Relaxed surfaces of Nb8InNa (P4mm)

Miller indices refer to the conventional cell with roughly a = 3.3 Å, c = 53.3 Å. A slab's termination, or an adsorbate's site, needn't be the most stable one. Unless it was free, the lattice is the bulk crystal's, which may come from another functional.

A (112) slab (15 In, 15 Na and 120 Nb atoms), relaxed in r2SCAN+rVV10 with the first 56 atoms held:
150
Lattice="4.684 0 0 0 53.6203 0 0 0 26.3422" pbc="T T F"
Nb 0 35.342 11.031
Nb 2.342 9.039 11.075
Nb 0 10.66 11.217
Nb 2.342 36.846 11.163
In 0 38.648 11.321
Nb 2.342 12.294 11.361
Nb 0 13.931 11.504
Na 2.342 40.971 11.524
Nb 2.342 15.557 11.647
In 0 43.291 11.728
Nb 0 17.188 11.79
Nb 2.342 18.821 11.933
Na 2.342 45.621 11.932
Nb 0 20.452 12.076
Nb 2.342 22.079 12.219
Na 0 48.662 12.199
Nb 0 23.715 12.362
In 2.342 50.967 12.401
Nb 2.342 25.347 12.505
Nb 0 26.971 12.648
Nb 0 52.79 12.561
Nb 2.342 0.669 12.692
Nb 0 2.272 12.833
Nb 2.342 28.613 12.792
Nb 0 30.249 12.935
Nb 2.342 3.955 12.98
Nb 0 5.554 13.121
Nb 2.342 31.85 13.076
Nb 0 33.534 13.223
Nb 2.342 7.19 13.264
Nb 0 8.835 13.408
Nb 2.342 35.137 13.364
Nb 0 36.641 13.496
Nb 2.342 10.456 13.551
Nb 0 12.09 13.694
In 2.342 38.444 13.654
Nb 2.342 13.726 13.837
Na 0 40.767 13.857
Nb 0 15.352 13.98
Nb 2.342 16.984 14.123
In 2.342 43.087 14.061
Nb 0 18.616 14.266
Na 0 45.416 14.265
Nb 2.342 20.248 14.409
Na 2.342 48.457 14.532
Nb 0 21.874 14.552
Nb 2.342 23.51 14.695
In 0 50.763 14.734
Nb 0 25.143 14.838
Nb 2.342 52.585 14.894
Nb 0 0.464 15.025
Nb 2.342 26.766 14.981
Nb 0 28.408 15.125
Nb 2.342 2.067 15.166
Nb 0 3.75 15.313
Nb 2.342 30.044 15.268
Na 0 50.065 6.503
In 2.342 51.844 7.46
Nb 2.342 22.574 7.71
Nb 0 20.995 7.76
Nb 0 24.082 7.832
Nb 0 53.541 7.863
Nb 2.342 25.821 7.988
Nb 2.342 1.306 8.114
Nb 0 27.348 8.105
Nb 0 2.84 8.278
Nb 2.342 28.995 8.26
Nb 2.342 4.527 8.403
Nb 0 30.673 8.387
Nb 2.342 32.175 8.503
Nb 0 6.002 8.551
Nb 2.342 7.663 8.703
Nb 0 33.91 8.67
Na 0 41.092 8.719
Nb 0 9.276 8.841
Nb 2.342 35.449 8.777
Nb 0 36.923 8.85
In 2.342 38.711 8.839
Nb 2.342 10.848 8.995
Na 0 45.588 9.097
Nb 0 12.536 9.154
Nb 2.342 14.144 9.278
Nb 0 15.738 9.387
Nb 2.342 17.384 9.505
Na 2.342 49.113 9.483
Nb 0 18.949 9.645
Nb 2.342 20.595 9.688
In 2.342 43.422 9.775
In 0 51.35 9.902
Nb 0 22.282 9.972
Nb 2.342 23.91 10.073
Nb 0 25.549 10.195
Nb 2.342 53.071 10.186
Nb 2.342 27.187 10.344
Nb 0 0.954 10.37
Nb 2.342 2.559 10.542
Nb 0 28.821 10.473
Nb 2.342 30.446 10.628
Nb 0 4.199 10.688
Nb 2.342 5.808 10.816
Nb 0 32.064 10.77
Nb 0 7.42 10.942
Nb 2.342 33.72 10.908
Nb 2.342 5.359 15.439
Nb 0 31.637 15.385
Nb 2.342 33.287 15.524
Nb 0 6.978 15.586
Nb 2.342 8.627 15.724
Nb 0 34.892 15.696
Nb 0 10.247 15.874
Nb 2.342 36.389 15.89
Nb 2.342 11.869 16.008
Nb 0 13.523 16.147
In 0 38.082 16.129
Nb 2.342 15.156 16.271
Na 2.342 40.295 16.251
Nb 0 16.787 16.374
In 0 42.744 16.543
Nb 2.342 18.47 16.655
Nb 0 20.114 16.695
Nb 2.342 21.693 16.839
Na 2.342 45.281 16.781
Nb 0 23.316 16.947
Nb 2.342 24.936 17.066
Nb 0 26.539 17.195
In 2.342 50.76 17.244
Nb 0 52.524 17.211
Nb 2.342 0.353 17.292
Nb 2.342 28.187 17.329
Nb 0 1.907 17.396
Nb 0 29.842 17.509
Nb 2.342 3.631 17.563
Na 0 48.648 17.56
Nb 0 5.141 17.684
Nb 2.342 31.346 17.666
Nb 2.342 6.825 17.806
Nb 0 33.04 17.786
Nb 0 8.428 17.953
Nb 2.342 34.58 17.953
Nb 2.342 10.037 18.091
Nb 0 11.722 18.229
Nb 0 35.992 18.214
Nb 2.342 13.259 18.352
In 2.342 42.517 18.355
Nb 0 14.974 18.507
Nb 2.342 16.502 18.63
Nb 0 18.076 18.588
In 2.342 37.738 18.571
Na 0 40.044 19.072
Na 0 44.194 19.606
